Relaxed surfaces of TmPt (Pnma)

Miller indices refer to the conventional cell with roughly a = 6.8 Å, b = 4.5 Å, c = 5.5 Å. A slab's termination, or an adsorbate's site, needn't be the most stable one. Unless it was free, the lattice is the bulk crystal's, which may come from another functional.

A (210) slab (16 Pt and 16 Tm atoms), relaxed in RPBE:
32
Lattice="5.5789 0 0 0 11.4092 0 0 0 24.4991" pbc="T T F"
Pt 4.725 1.369 7.796
Pt 3.644 7.073 7.796
Tm 4.712 4.291 7.898
Tm 3.656 9.996 7.898
Tm 2.02 1.949 8.471
Pt 1.833 4.886 8.525
Tm 0.769 7.653 8.471
Pt 0.956 10.591 8.525
Pt 3.66 3.616 10.418
Pt 4.708 9.32 10.418
Tm 4.82 0.872 10.547
Tm 3.548 6.576 10.547
Tm 0.785 4.214 11.141
Tm 2.004 9.919 11.141
Pt 1.955 1.474 11.307
Pt 0.835 7.179 11.307
Pt 3.624 0.046 13.192
Pt 4.744 5.75 13.192
Tm 3.575 3.01 13.358
Tm 4.794 8.715 13.358
Tm 0.759 0.648 13.953
Tm 2.031 6.353 13.953
Pt 0.871 3.609 14.081
Pt 1.918 9.314 14.081
Pt 4.622 2.338 15.974
Tm 4.81 5.276 16.028
Pt 3.746 8.043 15.974
Tm 3.558 10.98 16.028
Tm 1.923 2.933 16.601
Tm 0.867 8.638 16.601
Pt 0.854 0.151 16.703
Pt 1.935 5.856 16.703

A (210) slab with H added as an adsorbate (1 H, 32 Pt and 32 Tm atoms), relaxed in RPBE with the first 32 atoms held:
65
Lattice="11.1579 0 0 0 11.4092 0 0 0 24.4991" pbc="T T F"
Pt 4.725 1.369 6.546
Pt 10.304 1.369 6.546
Pt 3.644 7.073 6.546
Pt 9.223 7.073 6.546
Tm 4.712 4.291 6.648
Tm 10.291 4.291 6.648
Tm 3.656 9.996 6.648
Tm 9.235 9.996 6.648
Tm 2.02 1.949 7.221
Tm 7.599 1.949 7.221
Tm 0.769 7.653 7.221
Tm 6.348 7.653 7.221
Pt 1.833 4.886 7.275
Pt 7.412 4.886 7.275
Pt 0.956 10.591 7.275
Pt 6.535 10.591 7.275
Pt 3.66 3.616 9.168
Pt 9.239 3.616 9.168
Pt 4.708 9.32 9.168
Pt 10.287 9.32 9.168
Tm 4.82 0.872 9.297
Tm 10.399 0.872 9.297
Tm 3.548 6.576 9.297
Tm 9.127 6.576 9.297
Tm 0.785 4.214 9.891
Tm 6.364 4.214 9.891
Tm 2.004 9.919 9.891
Tm 7.583 9.919 9.891
Pt 1.955 1.474 10.057
Pt 7.533 1.474 10.057
Pt 0.835 7.179 10.057
Pt 6.414 7.179 10.057
Pt 3.633 0.039 11.937
Pt 9.208 0.041 11.942
Pt 4.746 5.741 11.934
Pt 10.32 5.744 11.946
Tm 3.575 3.007 12.113
Tm 9.163 3.006 12.105
Tm 4.794 8.711 12.114
Tm 10.369 8.707 12.104
Tm 0.761 0.642 12.692
Tm 6.344 0.642 12.695
Tm 2.041 6.35 12.706
Tm 7.612 6.342 12.697
Pt 0.877 3.606 12.835
Pt 6.458 3.595 12.818
Pt 1.909 9.314 12.809
Pt 7.499 9.303 12.828
Pt 4.619 2.322 14.722
Pt 10.191 2.307 14.708
Pt 3.695 7.96 14.708
Pt 9.319 8.013 14.709
Tm 10.394 5.249 14.802
Tm 4.81 5.256 14.774
Tm 3.569 10.941 14.763
Tm 9.139 10.959 14.776
Tm 7.501 2.921 15.342
Tm 0.868 8.616 15.342
Tm 6.41 8.621 15.336
Pt 0.86 0.129 15.439
Pt 6.429 0.137 15.447
Tm 1.905 2.907 15.362
Pt 7.516 5.837 15.446
Pt 1.946 5.883 15.559
H 0.948 4.81 16.483

A (210) slab with H added as an adsorbate (1 H, 32 Pt and 32 Tm atoms), relaxed in RPBE with the first 32 atoms held:
65
Lattice="11.1579 0 0 0 11.4092 0 0 0 24.4991" pbc="T T F"
Pt 4.725 1.369 6.546
Pt 10.304 1.369 6.546
Pt 3.644 7.073 6.546
Pt 9.223 7.073 6.546
Tm 4.712 4.291 6.648
Tm 10.291 4.291 6.648
Tm 3.656 9.996 6.648
Tm 9.235 9.996 6.648
Tm 2.02 1.949 7.221
Tm 7.599 1.949 7.221
Tm 0.769 7.653 7.221
Tm 6.348 7.653 7.221
Pt 1.833 4.886 7.275
Pt 7.412 4.886 7.275
Pt 0.956 10.591 7.275
Pt 6.535 10.591 7.275
Pt 3.66 3.616 9.168
Pt 9.239 3.616 9.168
Pt 4.708 9.32 9.168
Pt 10.287 9.32 9.168
Tm 4.82 0.872 9.297
Tm 10.399 0.872 9.297
Tm 3.548 6.576 9.297
Tm 9.127 6.576 9.297
Tm 0.785 4.214 9.891
Tm 6.364 4.214 9.891
Tm 2.004 9.919 9.891
Tm 7.583 9.919 9.891
Pt 1.955 1.474 10.057
Pt 7.533 1.474 10.057
Pt 0.835 7.179 10.057
Pt 6.414 7.179 10.057
Pt 3.624 0.025 11.921
Pt 9.207 0.039 11.94
Pt 4.738 5.739 11.949
Pt 10.318 5.745 11.938
Tm 3.589 2.985 12.123
Tm 9.151 3.008 12.104
Tm 4.793 8.704 12.107
Tm 10.373 8.709 12.105
Tm 0.763 0.647 12.695
Tm 6.336 0.643 12.705
Tm 7.598 6.334 12.687
Tm 2.031 6.354 12.699
Pt 0.88 3.608 12.833
Pt 6.435 3.583 12.84
Pt 1.913 9.308 12.834
Pt 7.502 9.302 12.825
Pt 10.194 2.34 14.721
Pt 9.33 8.042 14.722
Pt 3.743 8.052 14.728
Tm 4.796 5.283 14.799
Tm 10.377 5.286 14.771
Tm 3.581 11.005 14.763
Tm 9.151 10.976 14.777
Pt 4.64 2.376 14.859
Tm 6.448 8.636 15.349
Pt 0.864 0.163 15.442
Tm 7.497 2.941 15.359
Tm 1.89 2.956 15.379
Pt 7.512 5.862 15.437
Tm 0.871 8.65 15.355
Pt 6.463 0.129 15.458
Pt 1.908 5.881 15.454
H 4.131 3.258 16.234

A (210) slab with CO added as an adsorbate (1 C, 1 O, 32 Pt and 32 Tm atoms), relaxed in RPBE with the first 32 atoms held:
66
Lattice="11.1579 0 0 0 11.4092 0 0 0 24.4991" pbc="T T F"
Pt 4.725 1.369 6.546
Pt 10.304 1.369 6.546
Pt 3.644 7.073 6.546
Pt 9.223 7.073 6.546
Tm 4.712 4.291 6.648
Tm 10.291 4.291 6.648
Tm 3.656 9.996 6.648
Tm 9.235 9.996 6.648
Tm 2.02 1.949 7.221
Tm 7.599 1.949 7.221
Tm 0.769 7.653 7.221
Tm 6.348 7.653 7.221
Pt 1.833 4.886 7.275
Pt 7.412 4.886 7.275
Pt 0.956 10.591 7.275
Pt 6.535 10.591 7.275
Pt 3.66 3.616 9.168
Pt 9.239 3.616 9.168
Pt 4.708 9.32 9.168
Pt 10.287 9.32 9.168
Tm 4.82 0.872 9.297
Tm 10.399 0.872 9.297
Tm 3.548 6.576 9.297
Tm 9.127 6.576 9.297
Tm 0.785 4.214 9.891
Tm 6.364 4.214 9.891
Tm 2.004 9.919 9.891
Tm 7.583 9.919 9.891
Pt 1.955 1.474 10.057
Pt 7.533 1.474 10.057
Pt 0.835 7.179 10.057
Pt 6.414 7.179 10.057
Pt 3.628 0.049 11.94
Pt 9.209 0.045 11.943
Pt 10.316 5.753 11.945
Pt 4.741 5.75 11.953
Tm 3.573 3.019 12.115
Tm 9.172 3.011 12.104
Tm 4.788 8.716 12.1
Tm 10.364 8.715 12.101
Tm 6.343 0.646 12.693
Tm 0.763 0.66 12.692
Tm 7.601 6.349 12.699
Tm 2.03 6.365 12.704
Pt 6.461 3.601 12.822
Pt 1.913 9.319 12.818
Pt 7.49 9.31 12.823
Pt 0.879 3.628 12.861
Pt 4.634 2.307 14.711
Pt 10.209 2.316 14.728
Pt 3.725 7.981 14.705
Pt 9.317 8.025 14.711
Tm 4.801 5.253 14.803
Tm 10.394 5.269 14.777
Tm 3.57 10.936 14.764
Tm 9.145 10.962 14.775
Tm 7.512 2.921 15.34
Tm 0.88 8.562 15.332
Tm 6.421 8.616 15.334
Pt 0.867 0.116 15.429
Pt 6.438 0.129 15.442
Tm 1.946 2.876 15.371
Pt 7.511 5.841 15.448
Pt 1.943 5.782 15.743
C 1.927 5.354 17.613
O 1.833 5.261 18.775

A (210) slab with CO added as an adsorbate (1 C, 1 O, 32 Pt and 32 Tm atoms), relaxed in RPBE with the first 32 atoms held:
66
Lattice="11.1579 0 0 0 11.4092 0 0 0 24.4991" pbc="T T F"
Pt 4.725 1.369 6.546
Pt 10.304 1.369 6.546
Pt 3.644 7.073 6.546
Pt 9.223 7.073 6.546
Tm 4.712 4.291 6.648
Tm 10.291 4.291 6.648
Tm 3.656 9.996 6.648
Tm 9.235 9.996 6.648
Tm 2.02 1.949 7.221
Tm 7.599 1.949 7.221
Tm 0.769 7.653 7.221
Tm 6.348 7.653 7.221
Pt 1.833 4.886 7.275
Pt 7.412 4.886 7.275
Pt 0.956 10.591 7.275
Pt 6.535 10.591 7.275
Pt 3.66 3.616 9.168
Pt 9.239 3.616 9.168
Pt 4.708 9.32 9.168
Pt 10.287 9.32 9.168
Tm 4.82 0.872 9.297
Tm 10.399 0.872 9.297
Tm 3.548 6.576 9.297
Tm 9.127 6.576 9.297
Tm 0.785 4.214 9.891
Tm 6.364 4.214 9.891
Tm 2.004 9.919 9.891
Tm 7.583 9.919 9.891
Pt 1.955 1.474 10.057
Pt 7.533 1.474 10.057
Pt 0.835 7.179 10.057
Pt 6.414 7.179 10.057
Pt 9.207 0.048 11.936
Pt 3.63 0.06 11.95
Pt 4.742 5.758 11.948
Pt 10.312 5.752 11.924
Tm 3.578 3.025 12.103
Tm 9.139 3.017 12.123
Tm 4.798 8.727 12.117
Tm 10.353 8.713 12.104
Tm 0.77 0.654 12.692
Tm 6.346 0.688 12.662
Tm 2.028 6.362 12.693
Tm 7.601 6.354 12.679
Pt 0.872 3.612 12.815
Pt 1.912 9.315 12.831
Pt 6.416 3.596 12.903
Pt 7.474 9.347 12.89
Pt 10.225 2.341 14.719
Pt 3.726 8.019 14.71
Pt 9.327 8.04 14.736
Tm 4.788 5.245 14.778
Tm 10.393 5.293 14.752
Tm 3.55 10.965 14.774
Tm 9.157 10.954 14.759
Pt 4.592 2.331 14.888
Pt 6.403 0.008 15.428
Pt 0.841 0.146 15.444
Tm 1.87 2.958 15.382
Pt 7.533 5.859 15.415
Tm 6.432 8.546 15.41
Tm 0.862 8.636 15.357
Tm 7.59 3.006 15.468
Pt 1.922 5.862 15.457
C 5.646 1.587 16.498
O 6.308 2.238 17.335
